Relaxed surfaces of InTeBeAs (R3m)

Miller indices refer to the conventional cell with roughly a = 4.2 Å, c = 81.4 Å. A slab's termination, or an adsorbate's site, needn't be the most stable one. Unless it was free, the lattice is the bulk crystal's, which may come from another functional.

A (11-20) slab (20 As, 20 Be, 20 In and 20 Te atoms), relaxed in r2SCAN+rVV10:
80
Lattice="7.2177 0 0 2.4059 27.1208 0 0 0 22.6742" pbc="T T F"
As 2.555 19.112 6.706
As 7.325 22.678 6.703
As 4.894 26.273 6.729
As 4.978 15.47 6.78
Te 7.113 2.834 7.223
Te 7.218 12.452 7.235
Te 4.741 6.017 7.267
Te 2.382 9.243 7.27
In 7.502 20.114 7.425
In 5.062 23.696 7.434
In 2.745 16.558 7.457
In 0.229 0.05 7.558
Be 5.065 13.482 7.708
Be 4.982 3.76 7.854
Be 2.631 6.996 7.88
Be 7.485 10.217 7.867
In 5.941 16.301 9.081
In 3.491 19.849 9.059
In 8.245 23.348 9.083
In 5.804 26.963 9.113
As 8.402 15.472 9.207
As 5.95 18.987 9.159
As 3.507 22.541 9.153
As 8.237 26.037 9.2
Te 3.425 2.712 9.339
Be 1.043 3.519 9.299
Be 5.908 6.774 9.313
Be 3.556 10.034 9.299
Te 3.572 12.459 9.325
Be 1.183 13.246 9.265
Te 1.062 5.947 9.359
Te 5.922 9.193 9.363
Te 7.064 2.708 11.337
Be 4.676 3.511 11.337
Te 4.701 5.948 11.337
Be 2.316 6.79 11.337
Te 2.351 9.223 11.337
Be 7.175 10.044 11.337
Te 7.202 12.473 11.337
Be 4.794 13.294 11.337
As 4.83 15.524 11.337
In 2.373 16.4 11.337
As 2.391 19.08 11.337
In 7.115 19.851 11.337
As 7.136 22.543 11.337
In 4.669 23.397 11.337
As 4.688 26.095 11.337
In 9.439 26.937 11.337
Te 3.425 2.712 13.336
Te 1.062 5.947 13.315
Te 5.922 9.193 13.312
Te 3.572 12.459 13.35
Be 1.043 3.519 13.376
Be 5.908 6.774 13.361
Be 3.556 10.034 13.375
Be 1.183 13.246 13.409
As 8.402 15.472 13.468
As 5.95 18.987 13.515
As 3.507 22.541 13.521
As 8.237 26.037 13.475
In 5.941 16.301 13.594
In 3.491 19.849 13.616
In 8.245 23.348 13.591
In 5.804 26.963 13.561
Be 4.982 3.76 14.821
Be 2.631 6.996 14.794
Be 7.485 10.217 14.807
Be 5.065 13.482 14.966
In 0.229 0.05 15.116
In 2.745 16.558 15.217
In 7.502 20.114 15.249
In 5.062 23.696 15.24
Te 4.741 6.017 15.407
Te 2.382 9.243 15.404
Te 7.218 12.452 15.439
Te 7.113 2.834 15.451
As 4.978 15.47 15.894
As 4.894 26.273 15.945
As 2.555 19.112 15.969
As 7.325 22.678 15.971

A (0 1 -1 32) slab (20 As, 20 Be, 20 In and 20 Te atoms), relaxed in r2SCAN+rVV10 with the first 20 atoms held:
80
Lattice="4.1671 0 0 0 47.0886 0 0 0 23.4551" pbc="T T F"
Be 0 0.01 9.985
Te 2.084 45.672 10.05
As 0 18.613 11.327
In 2.084 20.128 11.389
As 0 24.611 11.485
In 2.084 26.126 11.546
Te 0 12.948 11.64
Be 2.084 14.385 11.591
As 0 30.611 11.647
Be 2.084 8.609 11.748
In 2.084 32.127 11.71
Te 0 7.174 11.799
As 0 36.614 11.813
Be 2.084 2.836 11.908
In 2.084 38.128 11.873
Te 0 1.4 11.959
Te 0 42.722 12.128
Be 2.084 44.148 12.064
As 2.084 15.663 13.406
In 0 17.178 13.467
As 0 24.503 6.9
As 0 30.6 7.013
As 0 36.62 7.149
As 0 42.509 7.248
Te 0 18.616 7.448
Te 0 12.785 7.628
In 2.084 25.786 7.651
Te 0 6.988 7.766
In 2.084 31.876 7.798
Te 0 1.254 7.894
In 2.084 43.856 7.919
Be 2.084 19.761 7.954
In 2.084 37.897 7.96
Be 2.084 13.91 8.19
Be 2.084 8.12 8.334
Be 2.084 2.387 8.464
As 2.084 21.574 9.185
In 0 23.124 9.205
In 0 29.246 9.315
As 2.084 27.708 9.427
In 0 35.292 9.446
Be 0 17.273 9.515
Te 2.084 15.84 9.57
As 2.084 33.748 9.621
In 0 41.308 9.589
Te 2.084 10.029 9.733
Be 0 11.465 9.684
Be 0 5.707 9.835
As 2.084 39.752 9.799
Te 2.084 4.262 9.904
As 2.084 21.587 13.586
Te 2.084 10.104 13.654
In 0 23.141 13.724
As 2.084 27.587 13.745
Te 2.084 4.368 13.837
Be 0 5.815 13.847
Be 0 11.568 13.765
In 0 29.124 13.883
Be 0 0.036 14.008
As 2.084 33.576 13.977
In 0 35.104 13.966
Te 2.084 45.699 13.986
Te 2.084 39.93 14.164
Be 0 41.314 14.165
Be 2.084 8.308 15.197
In 2.084 13.808 15.195
In 2.084 19.61 15.286
Be 2.084 2.546 15.354
In 2.084 25.626 15.465
Be 2.084 43.868 15.497
Be 2.084 38.003 15.557
In 2.084 31.582 15.666
Te 0 7.209 15.835
As 0 12.431 15.843
As 0 18.255 15.939
Te 0 1.449 15.984
As 0 24.294 16.145
Te 0 42.775 16.114
Te 0 36.944 16.182
As 0 30.248 16.32

A (11-23) slab (20 As, 20 Be, 20 In and 20 Te atoms), relaxed in r2SCAN+rVV10 with the first 30 atoms held:
80
Lattice="7.2177 0 0 -1.2029 27.2008 0 0 0 24.5234" pbc="T T F"
Te 4.812 5.388 10.331
Be 2.406 6.171 10.391
Te 2.406 8.573 10.575
Be 0 9.356 10.635
Te 0 11.759 10.82
Be 4.812 12.545 10.88
As 4.812 14.757 11.05
In 2.406 15.678 11.121
As 2.406 18.33 11.325
In 0 19.25 11.396
As 0 21.908 11.6
In 4.812 22.83 11.671
As 4.812 25.49 11.875
In 2.406 26.409 11.945
Te 3.609 2.054 12.164
Be 1.203 2.821 12.223
Te 1.203 5.228 12.408
Be 6.015 6.011 12.468
Te 6.015 8.414 12.653
Be 3.609 9.196 12.713
Te 3.609 11.599 12.897
Be 1.203 12.385 12.958
As 1.203 14.598 13.128
In 6.015 15.518 13.199
As 6.015 18.171 13.402
In 3.609 19.09 13.473
As 3.609 21.749 13.677
In 1.203 22.671 13.748
As 1.203 25.331 13.952
In 6.015 26.249 14.023
As 2.697 19.081 6.619
As 0.139 22.454 7.009
As 4.977 25.917 7.291
In 0.463 19.851 7.474
In 5.062 23.274 7.837
Te 3.626 2.389 8.072
In 2.743 26.77 8.195
Te 1.263 5.555 8.3
Te 6.1 8.786 8.518
As 1.523 15.012 8.696
Be 1.502 3.26 8.761
Te 3.686 11.967 8.773
Be 6.384 6.503 8.944
In 3.476 19.175 9.027
As 6.051 18.544 9.132
Be 3.986 9.69 9.188
Be 1.549 12.941 9.374
In 6.484 15.944 9.409
In 1.166 22.851 9.394
As 3.614 21.943 9.511
In 5.939 26.442 9.681
As 1.163 25.54 9.801
Te -0.045 2.118 10.176
Be 4.807 2.958 10.153
Te -0.034 1.895 14.156
Be 4.785 2.632 14.266
Te 4.772 5.05 14.373
Be 2.389 5.834 14.495
Te 2.368 8.245 14.618
Be -0.014 9.036 14.751
Te -0.007 11.467 14.911
Be 4.754 12.233 14.974
As 4.593 14.467 15.143
In 0.35 19.304 15.183
In 2.202 15.679 15.334
In 5.176 22.799 15.451
Be 1.526 2.758 15.736
In 2.836 26.248 15.704
As 2.612 18.23 15.819
Be 6.342 5.937 15.941
As 0.244 21.778 16.074
Be 3.948 9.105 16.185
Te 3.654 1.796 16.284
As 5.115 25.307 16.358
Te 1.244 4.961 16.501
Be 1.583 12.373 16.538
Te 6.059 8.127 16.738
In 6.451 14.515 16.804
Te 3.685 11.291 16.998
As 1.541 14.304 17.632

A (11-26) slab (20 As, 20 Be, 20 In and 20 Te atoms), relaxed in r2SCAN+rVV10 with the first 33 atoms held:
80
Lattice="7.2177 0 0 2.4059 27.4391 0 0 0 26.2628" pbc="T T F"
As 8.421 14.946 11.14
Te 7.218 2.194 11.289
In 6.015 15.858 11.28
Be 4.812 2.954 11.406
As 6.015 18.488 11.684
Te 4.812 5.341 11.772
In 3.609 19.399 11.824
Be 2.406 6.117 11.892
As 3.609 22.034 12.229
Te 2.406 8.499 12.257
Be 7.218 9.274 12.377
In 8.421 22.948 12.37
Te 7.218 11.656 12.743
As 8.421 25.585 12.775
Be 4.812 12.436 12.862
In 6.015 26.496 12.915
As 4.812 14.629 13.199
Te 3.609 1.878 13.348
In 2.406 15.542 13.34
Be 1.203 2.638 13.465
As 2.406 18.171 13.744
Te 1.203 5.024 13.832
In 7.218 19.083 13.884
Be 6.015 5.801 13.951
Te 6.015 8.182 14.317
As 7.218 21.718 14.289
Be 3.609 8.958 14.436
In 4.812 22.632 14.429
Te 3.609 11.34 14.802
As 4.812 25.269 14.834
Be 1.203 12.119 14.922
In 2.406 26.179 14.974
As 8.421 14.313 15.259
Te 7.15 2.723 7.466
Te 4.828 5.984 7.772
Be 5.113 3.648 8.186
Te 2.44 9.16 8.241
Be 2.734 6.831 8.531
Te 7.256 12.319 8.695
As 4.974 15.361 8.906
Be 7.546 10.001 8.993
Te 3.598 2.266 9.398
Be 1.311 3.19 9.358
Be 5.128 13.231 9.386
As 2.651 19.041 9.36
In 2.761 16.443 9.681
Te 1.17 5.596 9.842
Be 6.011 6.387 9.864
As 7.477 22.544 9.904
In 7.59 19.936 10.197
Te 5.982 8.776 10.316
Be 3.604 9.574 10.36
As 5.13 26.077 10.419
In 5.209 23.456 10.736
Te 3.593 11.97 10.772
Be 1.199 12.74 10.826
In 2.811 26.848 11.184
Be 5.177 2.606 14.986
Te 7.292 1.565 15.405
Be 2.776 5.787 15.437
In 5.964 15.169 15.528
Te 4.891 4.757 15.889
Be 7.589 8.951 15.918
As 6.045 17.838 15.878
In 3.571 18.672 16.072
Te 2.486 7.924 16.372
As 3.64 21.337 16.421
Be 5.142 12.119 16.497
In 8.401 22.317 16.559
Te 7.295 11.084 16.855
As 8.466 24.983 17.037
In 2.763 15.172 17.147
In 5.878 25.142 17.214
As 4.988 13.972 17.649
In 7.669 18.653 17.729
As 2.692 17.532 18.302
In 5.255 22.006 18.356
As 7.606 21.073 18.795
In 2.144 24.095 19.489
As 4.942 24.342 19.494
